Relaxed structures from a DFT study of Zn on Ga's site at the Ga core of the 90° Shockley partial in GaP (F-43m)

They can include metastable forms and reference structures, such as a clean host or a free molecule. Learned potentials proposed many of the starting structures, and made any amorphous part.

The defect in the dipole's cell (Ga287P288Zn, net moment 1 μB), relaxed in r2SCAN:
576
Lattice="18.8726 -18.9398 0.0166 21.1277 18.9398 -0.0294 0 0 15.4207" pbc="T T T"
P 19.645 -16.177 0.012
Ga 21.85 -15.378 0.015
P 15.074 -13.014 0.011
P 21.75 -13.015 0.009
Ga 17.307 -12.222 0.012
P 10.56 -9.855 0.022
P 17.278 -9.857 0.008
Ga 19.508 -9.072 0.006
P 19.547 -6.707 0.004
P 26.159 -6.715 0
Ga 28.376 -5.961 0.02
Ga 21.773 -5.915 0.001
Ga 8.266 -5.839 0.018
P 28.44 -3.593 0.015
P 34.833 -3.647 -0.008
P 8.199 -3.493 0.019
P 21.899 -3.549 -0.002
Ga 3.662 -2.758 0.016
Ga 17.487 -2.767 -0.002
P 17.82 -0.413 -0.004
Ga 1.06 0.398 0.017
P 34.08 2.715 0.004
P 20.33 2.758 -0.007
Ga 15.987 3.591 -0.008
Ga 22.572 3.563 -0.009
Ga 36.308 3.564 -0.011
P 16.059 5.937 0.002
P 22.68 5.923 -0.004
P 29.431 5.868 0.034
Ga 18.27 6.713 -0.004
Ga 24.921 6.707 0.002
Ga 31.678 6.695 0.001
P 11.669 9.054 -0.011
P 18.291 9.068 0.001
P 24.956 9.071 -0.001
Ga 13.878 9.813 0.025
Ga 20.503 9.865 -0.006
Ga 27.192 9.871 0.011
P 20.464 12.226 -0.01
P 27.171 12.236 -0.004
Ga 16.049 12.945 -0.007
Ga 22.681 13.02 -0.011
P 22.568 15.381 -0.021
Ga 18.125 16.149 -0.021
P 3.308 -0.401 0.07
Ga 7.659 0.434 0.06
Ga 29.415 3.48 0.088
P 13.852 12.16 0.068
Ga 30.66 -2.892 0.224
Ga 13.454 0.581 0.156
P 31.263 -0.599 0.749
Ga 11.012 0.6 1.421
P 33.329 -0.599 1.642
P 11.782 -3.453 1.794
P 10.534 2.867 1.842
P 16.325 -16.171 1.935
Ga 18.544 -15.371 1.94
P 18.43 -13.014 1.936
P 25.039 -12.973 1.917
Ga 13.915 -12.252 1.94
Ga 20.647 -12.225 1.935
P 13.911 -9.868 1.934
P 20.614 -9.864 1.931
P 27.217 -9.855 1.915
Ga 16.155 -9.071 1.938
Ga 22.826 -9.068 1.931
Ga 29.438 -9.138 1.928
P 29.432 -6.804 1.935
P 16.198 -6.699 1.939
P 22.858 -6.71 1.928
P 9.456 -6.625 1.935
Ga 18.443 -5.917 1.933
Ga 25.073 -5.936 1.925
Ga 11.724 -5.813 1.888
P 18.573 -3.551 1.935
P 25.168 -3.573 1.92
Ga 33.751 -2.922 1.932
Ga 14.085 -2.754 1.913
Ga 20.818 -2.751 1.922
Ga 27.381 -2.821 1.935
P 27.707 -0.46 1.866
P 21.14 -0.396 1.902
Ga 16.79 0.398 1.928
Ga 23.405 0.408 1.854
Ga 37.757 0.41 1.894
P 4.075 2.762 1.924
P 17.025 2.757 1.922
P 23.694 2.76 1.908
Ga 32.839 3.438 1.932
Ga 25.975 3.527 1.917
Ga 6.238 3.621 1.897
Ga 19.247 3.554 1.92
Ga 12.71 3.672 1.919
P 32.793 5.84 1.92
P 19.354 5.915 1.924
P 26.053 5.899 1.923
P 12.758 5.997 1.924
Ga 8.364 6.747 1.875
Ga 14.976 6.714 1.933
Ga 21.576 6.716 1.924
P 14.983 9.057 1.948
P 21.611 9.079 1.924
P 28.336 9.069 1.938
Ga 17.187 9.843 1.931
Ga 23.839 9.875 1.924
P 17.149 12.197 1.93
P 23.813 12.24 1.92
Ga 19.347 13.001 1.919
Ga 26.045 13.05 1.922
P 19.234 15.361 1.907
Ga 21.428 16.167 1.905
P 21.11 18.529 1.906
Ga 9.441 -9.016 1.951
Ga 31.628 -6.056 2.039
P 4.824 -3.525 1.955
Ga 7.068 -2.697 1.952
P 14.565 -0.408 1.97
Ga 4.467 0.406 1.977
Ga 28.31 6.68 1.965
P 6.759 -0.328 2.088
P 30.489 2.657 2.067
P 31.587 -3.717 2.172
Ga 29.859 0.368 2.376
P 11.329 -0.375 3.574
Ga 26.599 0.387 3.744
Ga 34.302 0.388 3.716
Ga 26.115 -9.109 3.848
P 12.821 -6.649 3.842
P 28.331 -3.767 3.849
P 21.895 -3.555 3.847
Ga 24.118 -2.765 3.843
Ga 10.77 -2.695 3.76
P 24.392 -0.407 3.816
P 36.597 -0.415 3.761
Ga 1.079 0.402 3.84
P 34.051 2.737 3.838
P 13.742 2.769 3.823
P 20.339 2.76 3.844
P 7.276 2.889 3.844
Ga 22.584 3.559 3.838
Ga 36.302 3.551 3.826
Ga 9.462 3.676 3.8
P 22.692 5.924 3.845
P 9.461 6.01 3.8
Ga 24.934 6.716 3.848
P 24.976 9.09 3.848
P 20.457 12.216 3.847
P 27.221 12.291 3.846
Ga 22.672 13.011 3.844
P 22.551 15.371 3.836
Ga 18.125 16.169 3.826
P 19.651 -16.177 3.865
Ga 21.856 -15.379 3.87
P 15.07 -13.026 3.862
P 21.746 -13.022 3.863
Ga 17.304 -12.231 3.862
Ga 23.947 -12.225 3.858
P 10.56 -9.865 3.873
P 17.28 -9.867 3.86
P 23.908 -9.873 3.857
Ga 19.509 -9.078 3.858
Ga 12.798 -9.033 3.86
P 26.118 -6.769 3.853
P 19.55 -6.714 3.855
Ga 28.337 -6.088 3.861
Ga 15.083 -5.881 3.867
Ga 21.773 -5.917 3.853
Ga 8.343 -5.773 3.868
P 34.84 -3.621 3.876
P 15.189 -3.508 3.875
P 8.358 -3.361 3.87
Ga 3.635 -2.766 3.866
Ga 17.471 -2.748 3.861
P 3.308 -0.405 3.86
P 17.797 -0.394 3.892
Ga 13.523 0.399 3.905
Ga 20.062 0.403 3.85
P 27.072 2.717 3.869
Ga 15.951 3.548 3.852
P 16.043 5.907 3.858
P 29.426 5.86 3.919
Ga 11.668 6.747 3.852
Ga 18.256 6.695 3.853
Ga 31.679 6.681 3.856
P 11.664 9.082 3.856
P 18.284 9.052 3.854
Ga 13.885 9.803 3.884
Ga 20.495 9.856 3.852
Ga 27.219 9.905 3.857
P 13.869 12.14 3.924
Ga 16.049 12.961 3.864
Ga 29.4 3.473 3.985
Ga 30.446 -2.921 4.101
Ga 7.72 0.579 4.098
P 29.878 -0.612 4.645
Ga 9.935 0.577 5.181
P 27.802 -0.603 5.511
P 33.422 -0.465 5.691
Ga 37.733 0.399 5.701
P 10.519 2.824 5.688
Ga 8.366 6.74 5.745
P 21.122 18.539 5.734
P 16.303 -16.18 5.785
Ga 18.53 -15.383 5.791
P 18.421 -13.022 5.792
P 25.037 -12.979 5.798
Ga 13.95 -12.219 5.792
Ga 20.64 -12.233 5.791
P 20.607 -9.871 5.788
P 27.218 -9.856 5.777
P 13.93 -9.849 5.782
Ga 16.171 -9.064 5.786
Ga 22.819 -9.077 5.782
Ga 29.434 -9.118 5.802
Ga 9.443 -9.029 5.801
P 29.43 -6.78 5.809
P 16.213 -6.699 5.78
P 22.847 -6.721 5.782
P 9.452 -6.636 5.799
Ga 25.062 -5.96 5.781
Ga 18.454 -5.916 5.782
Ga 11.713 -5.826 5.782
P 4.804 -3.555 5.786
P 18.587 -3.554 5.776
P 25.135 -3.606 5.779
P 11.763 -3.433 5.788
Ga 27.344 -2.912 5.76
Ga 20.828 -2.753 5.776
Ga 33.733 -2.831 5.789
Ga 7.027 -2.705 5.78
Ga 14.084 -2.69 5.821
P 21.143 -0.399 5.773
Ga 4.294 0.395 5.823
Ga 16.679 0.401 5.83
Ga 23.376 0.419 5.758
P 4.063 2.765 5.786
P 17.022 2.755 5.78
P 23.676 2.77 5.774
Ga 19.248 3.547 5.772
Ga 32.921 3.544 5.805
Ga 6.239 3.612 5.794
Ga 12.718 3.582 5.757
Ga 25.942 3.554 5.771
P 12.75 5.935 5.764
P 19.355 5.911 5.778
P 26.042 5.918 5.783
P 32.843 5.91 5.782
Ga 14.961 6.695 5.789
Ga 21.578 6.708 5.774
Ga 28.296 6.703 5.82
P 14.979 9.043 5.808
P 21.611 9.071 5.776
P 28.33 9.083 5.793
Ga 17.185 9.829 5.782
Ga 23.839 9.863 5.776
P 17.155 12.181 5.781
P 23.805 12.226 5.77
Ga 19.347 13.007 5.772
Ga 26.034 13.027 5.769
P 19.233 15.37 5.759
Ga 21.43 16.175 5.761
Ga 31.636 -6.045 5.864
P 31.605 -3.703 5.949
P 6.482 -0.387 5.859
P 14.389 -0.333 5.944
P 30.685 2.704 5.927
Ga 31.285 0.41 6.23
P 9.79 -0.38 7.379
Ga 10.406 -2.676 7.622
P 24.541 -0.404 7.626
Ga 26.848 0.392 7.58
Ga 34.538 0.373 7.573
Ga 9.488 3.628 7.63
P 19.641 -16.179 7.722
Ga 21.845 -15.379 7.725
P 15.075 -13.018 7.722
P 21.748 -13.016 7.719
Ga 17.308 -12.225 7.722
Ga 23.943 -12.189 7.713
P 10.56 -9.858 7.732
P 17.28 -9.86 7.718
P 23.92 -9.838 7.711
Ga 12.805 -9.053 7.711
Ga 19.51 -9.072 7.716
Ga 26.134 -9.067 7.702
P 12.846 -6.677 7.691
P 19.549 -6.707 7.713
P 26.159 -6.713 7.711
Ga 28.375 -5.961 7.73
Ga 8.271 -5.877 7.729
Ga 15.104 -5.906 7.71
Ga 21.775 -5.913 7.711
P 28.439 -3.593 7.725
P 34.832 -3.647 7.703
P 8.178 -3.517 7.727
P 15.233 -3.544 7.704
P 21.901 -3.547 7.706
Ga 3.662 -2.757 7.727
Ga 17.5 -2.76 7.707
Ga 24.129 -2.752 7.701
P 17.837 -0.409 7.703
P 36.743 -0.422 7.662
Ga 1.054 0.397 7.728
Ga 20.065 0.405 7.689
P 27.109 2.737 7.674
P 34.08 2.714 7.714
P 7.33 2.774 7.697
P 20.335 2.76 7.703
P 13.813 2.885 7.702
Ga 16.003 3.608 7.708
Ga 22.575 3.565 7.701
Ga 36.309 3.561 7.7
P 22.683 5.924 7.707
P 29.431 5.867 7.744
P 9.459 5.971 7.661
P 16.073 5.95 7.715
Ga 11.669 6.713 7.689
Ga 18.278 6.723 7.707
Ga 24.923 6.707 7.712
Ga 31.678 6.691 7.711
P 11.667 9.051 7.699
P 18.297 9.075 7.712
P 24.957 9.073 7.709
Ga 13.876 9.813 7.736
Ga 20.507 9.869 7.704
Ga 27.194 9.868 7.721
P 20.466 12.229 7.701
P 27.168 12.236 7.706
Ga 16.049 12.945 7.704
Ga 22.682 13.021 7.699
P 22.569 15.381 7.69
Ga 18.124 16.15 7.69
P 3.302 -0.402 7.782
Ga 7.588 0.387 7.764
Ga 29.414 3.479 7.798
P 13.851 12.159 7.778
Ga 30.66 -2.892 7.934
Ga 13.383 0.585 7.94
P 31.263 -0.599 8.46
Ga 11.161 0.581 9.007
P 33.329 -0.599 9.353
P 11.776 -3.429 9.498
P 10.551 2.83 9.536
P 16.325 -16.172 9.647
P 18.43 -13.014 9.648
P 25.039 -12.981 9.624
Ga 13.916 -12.256 9.65
Ga 20.647 -12.225 9.646
P 13.914 -9.873 9.643
P 20.614 -9.864 9.642
P 27.216 -9.855 9.624
Ga 16.158 -9.073 9.646
Ga 22.826 -9.067 9.641
Ga 29.437 -9.138 9.637
P 29.431 -6.803 9.645
P 16.202 -6.702 9.647
P 22.858 -6.709 9.638
Ga 18.447 -5.918 9.642
Ga 25.073 -5.934 9.636
Ga 11.717 -5.817 9.588
P 18.581 -3.552 9.642
P 25.168 -3.572 9.63
Ga 33.751 -2.922 9.643
Ga 27.381 -2.82 9.646
Ga 14.126 -2.707 9.611
Ga 20.824 -2.749 9.631
P 27.705 -0.46 9.575
P 21.147 -0.394 9.611
Ga 23.409 0.409 9.564
Ga 37.76 0.41 9.607
P 4.07 2.761 9.633
P 17.042 2.759 9.633
P 23.696 2.762 9.619
Ga 32.839 3.437 9.643
Ga 25.976 3.527 9.628
Ga 6.238 3.61 9.602
Ga 19.255 3.557 9.634
Ga 12.711 3.671 9.605
P 32.793 5.839 9.631
P 19.36 5.918 9.635
P 26.054 5.9 9.634
P 12.762 5.998 9.633
Ga 8.362 6.747 9.581
Ga 14.977 6.717 9.641
Ga 21.58 6.718 9.635
P 21.614 9.081 9.634
Ga 17.188 9.845 9.641
Ga 23.841 9.876 9.636
P 17.15 12.199 9.641
P 23.814 12.241 9.63
Ga 19.348 13.003 9.63
Ga 26.046 13.046 9.638
P 19.234 15.362 9.617
Ga 21.429 16.168 9.616
P 21.114 18.53 9.623
Ga 18.544 -15.372 9.652
Ga 9.444 -9.023 9.665
P 9.454 -6.629 9.652
Ga 31.627 -6.056 9.749
P 4.829 -3.528 9.662
Ga 7.068 -2.692 9.703
P 14.64 -0.388 9.675
Ga 4.453 0.404 9.695
Ga 16.834 0.394 9.653
Ga 28.311 6.68 9.676
P 14.985 9.06 9.658
P 28.337 9.069 9.65
P 6.739 -0.333 9.817
P 30.489 2.657 9.777
P 31.587 -3.717 9.882
Ga 29.858 0.368 10.085
P 11.314 -0.353 11.232
Ga 34.302 0.388 11.427
P 12.821 -6.644 11.541
Ga 10.785 -2.664 11.499
P 24.392 -0.406 11.529
P 36.597 -0.415 11.472
Ga 26.599 0.388 11.456
P 34.051 2.737 11.549
P 13.743 2.763 11.518
P 7.279 2.886 11.549
Ga 36.302 3.551 11.537
Ga 9.467 3.67 11.468
P 9.461 6.006 11.501
P 22.554 15.372 11.544
Ga 18.125 16.169 11.537
P 19.653 -16.177 11.578
Ga 21.858 -15.379 11.581
P 15.07 -13.026 11.574
P 21.747 -13.022 11.574
Ga 17.305 -12.231 11.573
Ga 23.948 -12.225 11.565
P 10.56 -9.864 11.586
P 17.28 -9.867 11.571
P 23.908 -9.873 11.565
Ga 19.509 -9.077 11.569
Ga 26.115 -9.109 11.557
Ga 12.798 -9.029 11.561
P 26.117 -6.769 11.564
P 19.55 -6.714 11.566
Ga 28.337 -6.088 11.571
Ga 15.084 -5.881 11.57
Ga 21.773 -5.916 11.564
Ga 8.347 -5.767 11.591
P 28.33 -3.767 11.56
P 21.894 -3.554 11.559
P 34.84 -3.621 11.587
P 15.197 -3.511 11.572
P 8.368 -3.358 11.596
Ga 3.639 -2.766 11.58
Ga 24.118 -2.764 11.555
Ga 17.478 -2.749 11.566
P 3.319 -0.404 11.59
P 17.834 -0.398 11.61
Ga 1.087 0.402 11.56
Ga 13.521 0.385 11.573
Ga 20.086 0.403 11.57
P 27.073 2.717 11.581
P 20.345 2.761 11.559
Ga 15.948 3.546 11.551
Ga 22.587 3.56 11.552
P 16.044 5.906 11.566
P 22.694 5.926 11.557
P 29.426 5.861 11.63
Ga 11.667 6.749 11.554
Ga 18.256 6.695 11.561
Ga 24.936 6.718 11.56
Ga 31.679 6.682 11.567
P 11.664 9.083 11.565
P 18.285 9.053 11.564
P 24.977 9.091 11.56
Ga 13.885 9.804 11.593
Ga 20.496 9.856 11.562
Ga 27.22 9.907 11.571
P 13.869 12.14 11.635
P 20.458 12.217 11.557
P 27.224 12.294 11.56
Ga 16.049 12.961 11.575
Ga 22.674 13.012 11.555
Ga 29.4 3.473 11.695
Ga 30.445 -2.921 11.812
Ga 7.734 0.579 11.813
P 29.877 -0.612 12.355
Ga 9.96 0.6 12.876
P 27.802 -0.604 13.222
P 33.421 -0.465 13.401
Ga 37.733 0.4 13.412
P 10.511 2.848 13.378
Ga 12.705 3.591 13.431
Ga 8.37 6.74 13.446
P 21.122 18.539 13.447
P 16.304 -16.179 13.497
Ga 18.532 -15.382 13.503
P 18.421 -13.021 13.503
P 25.039 -12.973 13.505
Ga 13.949 -12.214 13.501
Ga 20.641 -12.232 13.502
P 20.607 -9.87 13.499
P 27.22 -9.856 13.485
P 13.927 -9.843 13.489
Ga 16.168 -9.061 13.496
Ga 22.819 -9.077 13.492
Ga 29.434 -9.117 13.511
Ga 9.443 -9.016 13.514
P 29.431 -6.78 13.52
P 16.209 -6.697 13.49
P 22.846 -6.721 13.493
P 9.458 -6.625 13.516
Ga 25.061 -5.961 13.492
Ga 18.451 -5.917 13.493
Ga 11.721 -5.8 13.482
P 4.804 -3.55 13.496
P 18.582 -3.555 13.489
P 25.134 -3.607 13.49
P 11.776 -3.433 13.493
Ga 27.343 -2.912 13.471
Ga 20.826 -2.754 13.489
Ga 33.733 -2.831 13.499
Ga 7.037 -2.718 13.525
Ga 14.065 -2.728 13.514
P 21.15 -0.401 13.495
Ga 4.328 0.401 13.548
Ga 16.694 0.399 13.527
Ga 23.381 0.418 13.475
P 4.071 2.767 13.498
P 17.014 2.753 13.486
P 23.678 2.77 13.487
Ga 19.245 3.546 13.483
Ga 32.921 3.545 13.515
Ga 6.244 3.621 13.495
Ga 25.944 3.555 13.483
P 12.75 5.942 13.469
P 19.352 5.91 13.488
P 26.043 5.919 13.495
P 32.843 5.911 13.492
Ga 14.961 6.697 13.493
Ga 21.577 6.708 13.485
Ga 28.297 6.706 13.531
P 14.979 9.044 13.517
P 21.61 9.071 13.487
P 28.332 9.086 13.505
Ga 17.186 9.829 13.492
Ga 23.838 9.864 13.487
P 17.155 12.181 13.491
P 23.806 12.227 13.481
Ga 19.348 13.007 13.483
Ga 26.036 13.031 13.484
P 19.234 15.37 13.469
Ga 21.431 16.175 13.471
Ga 31.636 -6.044 13.574
P 6.527 -0.385 13.594
P 14.399 -0.361 13.609
P 30.685 2.704 13.637
P 31.605 -3.702 13.659
Ga 31.284 0.41 13.94
P 9.873 -0.381 15.084
Zn 10.444 -2.7 15.34
P 24.544 -0.406 15.34
Ga 26.85 0.391 15.292
Ga 34.536 0.374 15.282
Ga 9.488 3.645 15.325
Ga 23.944 -12.187 15.422
P 23.921 -9.837 15.421
Ga 26.136 -9.069 15.412
Ga 12.804 -9.045 15.421
P 12.841 -6.673 15.399
Ga 15.097 -5.905 15.421
P 15.223 -3.544 15.416
Ga 24.127 -2.753 15.412
P 36.741 -0.422 15.37
Ga 20.055 0.402 15.404
P 27.11 2.737 15.385
P 7.33 2.8 15.409
P 13.764 2.888 15.405
P 9.462 5.982 15.371
Ga 11.672 6.717 15.396
